Relaxed structures from a DFT study of rutile TiO2; (101) film strained 50% of the way to the lattice of RuO2

They can include metastable forms, forms that only their symmetry keeps from distorting, and reference structures, such as a clean host or a free molecule. Many lattices were held, and may come from another functional. Learned potentials proposed many of the starting structures, and made any amorphous part.

A crystal, started in the rutile structure (TiO2), relaxed in PBEsol while clamped as a (101) film:
{"group": "P2_1/c", "cell": {"a": 2.945, "b": 4.53, "c": 5.442, "beta": 122.25}, "sites": [["O", "4e", 0.1905, 0.6998, 0.1918], ["Ti", "2d", 0.5, 0, 0.5]]}
